Relaxed structures: Nb2Cd3P4

In Nb2Cd3P4, a fraction x of the P atoms was replaced by Sb. Every composition used one cell of 9 atoms with 4 of these sites, and the atoms and the lattice relaxed.

Nb2Cd3SbP3 (R3m), unstable to distortion according to a learned potential, relaxed in PBEsol (GPAW):
{"group": "R3m", "cell": {"a": 8.181, "c": 10.631}, "sites": [["Cd", "9b", 0.0156, 0.5078, 0.4844], ["Nb", "3a", 0, 0, 0.5269], ["Nb", "3a", 0, 0, 0.9969], ["P", "9b", 0.0025, 0.5013, 0.2507], ["Sb", "3a", 0, 0, 0.271]]}

Nb2Cd3Sb2P2 (Cmm2), unstable to distortion according to a learned potential, relaxed in PBEsol (GPAW):
{"group": "Cmm2", "cell": {"a": 8.211, "b": 8.846, "c": 6.023}, "sites": [["Cd", "2a", 0, 0, 0.5048], ["Cd", "4c", 0.25, 0.25, 0.0496], ["Nb", "2a", 0, 0, 0.0017], ["Nb", "2b", 0, 0.5, 0.4406], ["P", "4d", 0.2454, 0, 0.2448], ["Sb", "4e", 0, 0.2689, 0.7321]]}

Nb2Cd3Sb3P (R3m), relaxed in PBEsol (GPAW):
{"group": "R3m", "cell": {"a": 8.877, "c": 10.268}, "sites": [["Cd", "9b", 0.014, 0.507, 0.4775], ["Nb", "3a", 0, 0, 0.0072], ["Nb", "3a", 0, 0, 0.5376], ["P", "3a", 0, 0, 0.7688], ["Sb", "9b", 0.1784, 0.3568, 0.0847]]}
